Relaxed structures from a DFT study of Ni(cyclo[CCHCHCHCH])Cp adsorbed on Ni(111)

They can include metastable forms and reference structures, such as a clean host or a free molecule. Learned potentials proposed many of the starting structures, and made any amorphous part.

A slab (C10H9Ni101, net moment 62.3 μB), relaxed in rev-vdW-DF2 with the first 50 atoms held:
120
Lattice="12.3637 0 0 -6.1818 10.7072 0 0 0 25" pbc="T T F"
Ni 0 0 6
Ni 2.473 0 6
Ni 4.946 0 6
Ni 7.418 0 6
Ni 9.891 0 6
Ni -1.236 2.141 6
Ni 1.236 2.141 6
Ni 3.709 2.141 6
Ni 6.182 2.141 6
Ni 8.655 2.141 6
Ni -2.473 4.283 6
Ni 0 4.283 6
Ni 2.473 4.283 6
Ni 4.946 4.283 6
Ni 7.418 4.283 6
Ni -3.709 6.424 6
Ni -1.236 6.424 6
Ni 1.236 6.424 6
Ni 3.709 6.424 6
Ni 6.182 6.424 6
Ni -4.946 8.566 6
Ni -2.473 8.566 6
Ni 0 8.566 6
Ni 2.473 8.566 6
Ni 4.946 8.566 6
Ni 0 1.428 8.019
Ni 2.473 1.428 8.019
Ni 4.946 1.428 8.019
Ni 7.418 1.428 8.019
Ni 9.891 1.428 8.019
Ni -1.236 3.569 8.019
Ni 1.236 3.569 8.019
Ni 3.709 3.569 8.019
Ni 6.182 3.569 8.019
Ni 8.655 3.569 8.019
Ni -2.473 5.71 8.019
Ni 0 5.71 8.019
Ni 2.473 5.71 8.019
Ni 4.946 5.71 8.019
Ni 7.418 5.71 8.019
Ni -3.709 7.852 8.019
Ni -1.236 7.852 8.019
Ni 1.236 7.852 8.019
Ni 3.709 7.852 8.019
Ni 6.182 7.852 8.019
Ni -4.946 9.993 8.019
Ni -2.473 9.993 8.019
Ni 0 9.993 8.019
Ni 2.473 9.993 8.019
Ni 4.946 9.993 8.019
Ni 1.236 0.704 10.03
Ni 3.713 0.708 10.031
Ni -0.004 2.844 10.022
Ni 2.471 2.849 10.029
Ni 4.943 2.851 10.028
Ni 7.415 2.86 10.021
Ni -1.244 4.993 10.033
Ni 1.238 4.994 10.018
Ni 3.704 5 10.026
Ni 6.181 4.997 10.022
Ni -2.479 7.135 10.049
Ni 0.003 7.127 9.992
Ni 4.94 7.142 10.016
Ni 7.425 7.135 10.037
Ni 2.473 7.167 10.05
Ni -1.236 9.28 10.018
Ni 1.257 9.304 10.044
Ni 6.184 9.28 10.026
Ni 6.198 0.702 10.061
Ni 8.649 0.719 10.053
Ni 11.105 0.708 10.052
Ni 9.891 2.882 10.054
Ni 8.664 5.007 10.07
Ni -3.689 9.264 10.056
Ni 3.697 9.285 10.05
Ni 0.045 8.528 11.915
Ni -0.005 0.009 12.03
Ni 2.459 0.011 12.032
Ni 4.919 0.019 12.04
Ni 1.234 2.133 12.028
Ni 3.697 2.143 12.031
Ni -1.237 2.152 12.027
Ni 6.15 2.164 12.021
Ni 8.652 2.199 11.998
Ni 0.025 4.249 11.999
Ni 2.476 4.268 12.026
Ni 4.924 4.284 12.028
Ni 7.376 4.276 12.018
Ni -1.184 6.396 12.018
Ni 1.266 6.392 11.993
Ni 3.705 6.414 12.02
Ni 6.128 6.423 12.005
Ni 4.949 8.556 12.002
Ni 7.383 8.589 12.013
Ni 9.886 0.008 12.086
Ni 8.561 6.428 12.138
Ni -2.432 8.574 12.128
Ni 7.38 0.067 12.214
Ni -2.462 4.315 12.2
Ni 2.444 8.536 12.187
C -1.955 7.538 13.85
Ni -0.873 9.136 13.902
C 2.542 10.178 13.855
C -1.331 6.21 13.981
C -3.41 7.291 13.984
H 3.588 10.572 13.976
C -2.368 5.178 14.095
C 8.715 5.875 14.119
C 2.225 8.794 14.226
C 7.595 0.302 14.255
H -4.118 8.054 14.32
H 7.683 1.373 14.446
H -0.322 6.057 14.373
H 7.804 5.436 14.528
H 2.998 8.081 14.525
H -2.207 4.244 14.643
C 0.95 8.825 14.948
C 0.479 10.173 14.996
H 0.654 8.028 15.632
H -0.226 10.585 15.725

A slab (C10H9Ni101, net moment 62.8 μB), relaxed in rev-vdW-DF2 with the first 50 atoms held:
120
Lattice="12.3637 0 0 -6.1818 10.7072 0 0 0 25" pbc="T T F"
Ni 0 0 6
Ni 2.473 0 6
Ni 4.946 0 6
Ni 7.418 0 6
Ni 9.891 0 6
Ni -1.236 2.141 6
Ni 1.236 2.141 6
Ni 3.709 2.141 6
Ni 6.182 2.141 6
Ni 8.655 2.141 6
Ni -2.473 4.283 6
Ni 0 4.283 6
Ni 2.473 4.283 6
Ni 4.946 4.283 6
Ni 7.418 4.283 6
Ni -3.709 6.424 6
Ni -1.236 6.424 6
Ni 1.236 6.424 6
Ni 3.709 6.424 6
Ni 6.182 6.424 6
Ni -4.946 8.566 6
Ni -2.473 8.566 6
Ni 0 8.566 6
Ni 2.473 8.566 6
Ni 4.946 8.566 6
Ni 0 1.428 8.019
Ni 2.473 1.428 8.019
Ni 4.946 1.428 8.019
Ni 7.418 1.428 8.019
Ni 9.891 1.428 8.019
Ni -1.236 3.569 8.019
Ni 1.236 3.569 8.019
Ni 3.709 3.569 8.019
Ni 6.182 3.569 8.019
Ni 8.655 3.569 8.019
Ni -2.473 5.71 8.019
Ni 0 5.71 8.019
Ni 2.473 5.71 8.019
Ni 4.946 5.71 8.019
Ni 7.418 5.71 8.019
Ni -3.709 7.852 8.019
Ni -1.236 7.852 8.019
Ni 1.236 7.852 8.019
Ni 3.709 7.852 8.019
Ni 6.182 7.852 8.019
Ni -4.946 9.993 8.019
Ni -2.473 9.993 8.019
Ni 0 9.993 8.019
Ni 2.473 9.993 8.019
Ni 4.946 9.993 8.019
Ni 1.246 0.705 10.048
Ni 6.176 0.711 10.034
Ni 8.651 0.711 10.029
Ni 11.138 0.708 10.036
Ni 0.008 2.85 10.032
Ni 2.473 2.853 10.034
Ni 4.945 2.855 10.024
Ni 7.424 2.856 10.022
Ni 9.898 2.85 10.026
Ni -1.233 4.996 10.028
Ni 1.234 5.001 10.033
Ni 3.708 4.998 10.032
Ni 6.185 4.999 10.032
Ni 8.659 4.995 10.024
Ni -2.47 7.141 10.019
Ni 2.468 7.141 10.032
Ni 4.945 7.14 10.034
Ni 7.42 7.144 10.034
Ni -3.708 9.277 10.033
Ni -1.234 9.294 10.045
Ni 3.706 9.278 10.033
Ni 6.184 9.282 10.041
Ni 3.708 0.701 10.057
Ni -0.004 7.16 10.054
Ni 1.217 9.275 10.057
Ni 7.449 0.022 12.021
Ni 9.887 0.006 12.015
Ni -1.239 2.148 12.02
Ni 1.235 2.146 12.037
Ni 3.708 2.186 12.015
Ni 6.209 2.191 12.004
Ni 8.664 2.152 12.027
Ni 0.002 4.276 12.031
Ni 2.467 4.293 12.034
Ni 4.942 4.299 12.031
Ni 7.419 4.288 12.03
Ni 9.889 4.272 12.029
Ni -1.24 6.384 12.006
Ni 1.235 6.423 12.03
Ni 3.7 6.426 12.034
Ni 6.17 6.418 12.031
Ni 8.636 6.39 12.006
Ni -2.491 8.504 12.023
Ni 2.465 8.563 12.031
Ni 4.927 8.562 12.038
Ni 12.352 0.008 12.064
Ni 5 0.081 12.119
Ni 7.377 8.537 12.065
Ni -3.717 10.687 12.094
Ni -0.026 8.559 12.191
C -2.996 9.816 13.802
C 4.174 0.201 13.969
C -2.225 8.569 13.969
C -0.796 8.886 14.082
Ni -4.885 9.919 14.07
C -0.688 10.34 14.096
H 3.904 1.202 14.314
H -2.654 7.662 14.403
H 6.362 0.164 14.489
H -0.098 8.25 14.638
H 11.185 0.719 14.659
H 4.884 8.724 14.686
C 11.94 0.056 15.078
C 5.694 9.327 15.095
C 0.772 0.455 15.733
C 6.85 8.836 15.763
H 1.115 1.477 15.876
H 7.094 7.792 15.938
C -4.722 9.972 16.137
H -3.768 9.935 16.657

A slab (C10H9Ni101, net moment 62.2 μB), relaxed in rev-vdW-DF2 with the first 50 atoms held:
120
Lattice="12.3637 0 0 -6.1818 10.7072 0 0 0 25" pbc="T T F"
Ni 0 0 6
Ni 2.473 0 6
Ni 4.946 0 6
Ni 7.418 0 6
Ni 9.891 0 6
Ni -1.236 2.141 6
Ni 1.236 2.141 6
Ni 3.709 2.141 6
Ni 6.182 2.141 6
Ni 8.655 2.141 6
Ni -2.473 4.283 6
Ni 0 4.283 6
Ni 2.473 4.283 6
Ni 4.946 4.283 6
Ni 7.418 4.283 6
Ni -3.709 6.424 6
Ni -1.236 6.424 6
Ni 1.236 6.424 6
Ni 3.709 6.424 6
Ni 6.182 6.424 6
Ni -4.946 8.566 6
Ni -2.473 8.566 6
Ni 0 8.566 6
Ni 2.473 8.566 6
Ni 4.946 8.566 6
Ni 0 1.428 8.019
Ni 2.473 1.428 8.019
Ni 4.946 1.428 8.019
Ni 7.418 1.428 8.019
Ni 9.891 1.428 8.019
Ni -1.236 3.569 8.019
Ni 1.236 3.569 8.019
Ni 3.709 3.569 8.019
Ni 6.182 3.569 8.019
Ni 8.655 3.569 8.019
Ni -2.473 5.71 8.019
Ni 0 5.71 8.019
Ni 2.473 5.71 8.019
Ni 4.946 5.71 8.019
Ni 7.418 5.71 8.019
Ni -3.709 7.852 8.019
Ni -1.236 7.852 8.019
Ni 1.236 7.852 8.019
Ni 3.709 7.852 8.019
Ni 6.182 7.852 8.019
Ni -4.946 9.993 8.019
Ni -2.473 9.993 8.019
Ni 0 9.993 8.019
Ni 2.473 9.993 8.019
Ni 4.946 9.993 8.019
Ni 3.699 0.715 10.035
Ni 6.183 0.724 10.023
Ni 8.651 0.721 10.022
Ni 11.14 0.705 10.046
Ni 2.459 2.844 10.049
Ni 9.906 2.844 10.04
Ni 4.94 2.855 10.028
Ni 7.421 2.879 10.048
Ni -1.237 4.996 10.02
Ni 1.233 4.998 10.021
Ni 3.706 4.997 10.016
Ni -0.007 7.141 10.027
Ni 2.474 7.139 10.026
Ni -3.696 9.298 10
Ni -1.236 9.282 10.02
Ni 1.233 9.284 10.028
Ni 3.702 9.278 10.008
Ni 6.175 9.285 10.028
Ni 1.227 0.716 10.065
Ni 0.012 2.841 10.061
Ni 6.187 5.009 10.059
Ni 8.654 5.004 10.053
Ni -2.498 7.129 10.054
Ni 4.965 7.121 10.055
Ni 7.409 7.112 10.05
Ni -4.865 8.566 11.902
Ni 4.965 0.007 12.012
Ni 7.404 0.007 12.028
Ni 6.178 2.142 12.023
Ni 8.648 2.138 12.024
Ni 3.728 2.159 12.026
Ni -2.445 4.27 12.001
Ni -0.007 4.315 12.016
Ni 2.466 4.318 12.008
Ni 4.91 4.275 11.994
Ni -1.228 6.429 12.02
Ni 1.221 6.435 12.028
Ni 3.668 6.426 12.022
Ni 4.856 8.548 11.994
Ni -2.436 8.576 12.004
Ni 0 8.572 12.029
Ni 2.439 8.568 12.026
Ni 3.653 10.695 12.002
Ni 11.118 2.12 12.054
Ni 7.418 4.287 12.087
Ni -3.679 10.705 12.093
Ni 1.257 2.201 12.186
Ni -3.69 6.465 12.188
Ni 6.132 10.633 12.157
Ni 6.112 6.447 12.275
C 7.317 5.472 13.854
Ni 6.337 8.635 13.851
C 2.047 0.234 14.029
C -0.215 0.899 14.048
H 7.51 4.364 13.951
C -5.521 10.435 14.002
C 1.989 1.693 14.122
C 0.615 2.102 14.142
C 8.362 6.428 14.236
H 11.116 0.87 14.401
C 6.048 6.001 14.351
H 2.815 2.31 14.484
H 0.262 3.052 14.544
H 5.15 5.394 14.48
H -2.979 6.117 14.475
H -3.311 10.375 14.476
C 7.718 7.473 15.024
C 6.332 7.156 15.174
H -4.09 8.172 15.649
H 5.658 7.545 15.942

A slab (C10H9Ni101, net moment 63 μB), relaxed in rev-vdW-DF2 with the first 50 atoms held:
120
Lattice="12.3637 0 0 -6.1818 10.7072 0 0 0 25" pbc="T T F"
Ni 0 0 6
Ni 2.473 0 6
Ni 4.946 0 6
Ni 7.418 0 6
Ni 9.891 0 6
Ni -1.236 2.141 6
Ni 1.236 2.141 6
Ni 3.709 2.141 6
Ni 6.182 2.141 6
Ni 8.655 2.141 6
Ni -2.473 4.283 6
Ni 0 4.283 6
Ni 2.473 4.283 6
Ni 4.946 4.283 6
Ni 7.418 4.283 6
Ni -3.709 6.424 6
Ni -1.236 6.424 6
Ni 1.236 6.424 6
Ni 3.709 6.424 6
Ni 6.182 6.424 6
Ni -4.946 8.566 6
Ni -2.473 8.566 6
Ni 0 8.566 6
Ni 2.473 8.566 6
Ni 4.946 8.566 6
Ni 0 1.428 8.019
Ni 2.473 1.428 8.019
Ni 4.946 1.428 8.019
Ni 7.418 1.428 8.019
Ni 9.891 1.428 8.019
Ni -1.236 3.569 8.019
Ni 1.236 3.569 8.019
Ni 3.709 3.569 8.019
Ni 6.182 3.569 8.019
Ni 8.655 3.569 8.019
Ni -2.473 5.71 8.019
Ni 0 5.71 8.019
Ni 2.473 5.71 8.019
Ni 4.946 5.71 8.019
Ni 7.418 5.71 8.019
Ni -3.709 7.852 8.019
Ni -1.236 7.852 8.019
Ni 1.236 7.852 8.019
Ni 3.709 7.852 8.019
Ni 6.182 7.852 8.019
Ni -4.946 9.993 8.019
Ni -2.473 9.993 8.019
Ni 0 9.993 8.019
Ni 2.473 9.993 8.019
Ni 4.946 9.993 8.019
Ni 1.24 0.713 10.031
Ni 3.715 0.711 10.025
Ni 6.184 0.714 10.034
Ni 8.654 0.721 10.035
Ni 11.128 0.716 10.026
Ni 0 2.858 10.03
Ni 2.477 2.856 10.024
Ni 4.951 2.852 10.028
Ni 7.412 2.858 10.042
Ni 9.883 2.855 10.038
Ni -1.246 4.996 10.037
Ni 1.234 4.999 10.027
Ni 3.712 5.003 10.035
Ni 6.183 5.008 10.046
Ni 8.636 4.992 10.048
Ni -2.473 7.136 10.031
Ni 0.007 7.137 10.031
Ni 7.412 7.136 10.033
Ni -3.702 9.28 10.024
Ni -1.228 9.277 10.031
Ni 1.244 9.278 10.036
Ni 3.71 9.275 10.029
Ni 6.18 9.277 10.026
Ni 2.495 7.125 10.061
Ni 4.947 7.127 10.062
Ni 0 0.017 12.029
Ni 2.474 0.007 12.031
Ni 9.893 0.007 12.013
Ni -1.233 2.144 12.022
Ni 1.226 2.141 12.03
Ni 3.688 2.112 12.007
Ni 4.9 4.246 12.022
Ni -2.467 4.288 12.035
Ni -0.01 4.284 12.032
Ni 2.435 4.271 12.004
Ni -1.228 6.43 12.033
Ni 1.232 6.424 12.03
Ni -3.676 6.453 12.012
Ni -4.918 8.618 12.005
Ni -2.46 8.576 12.031
Ni 0.003 8.562 12.033
Ni 2.475 8.565 12.032
Ni 4.938 8.611 12.022
Ni -1.24 10.697 12.028
Ni 1.236 10.695 12.032
Ni 6.17 2.1 12.066
Ni 8.661 2.144 12.063
Ni 7.402 4.262 12.102
Ni 6.218 6.519 12.117
Ni 3.717 6.404 12.186
C 6.29 4.442 13.806
C 4.826 4.494 13.97
C 6.749 5.844 13.964
Ni 7.324 2.859 14.079
C 4.392 5.893 14.079
C 5.6 6.708 14.094
H 7.751 6.109 14.312
H 4.249 3.672 14.402
H 5.631 7.725 14.489
H 3.491 6.185 14.629
H 7.68 0.016 14.658
H 9.904 1.554 14.696
C 7.752 1.016 15.083
C 8.935 1.833 15.103
C 6.708 1.722 15.743
C 8.623 3.046 15.771
H 5.69 1.371 15.894
H 9.302 3.878 15.94
C 7.241 2.99 16.147
H 6.693 3.771 16.67
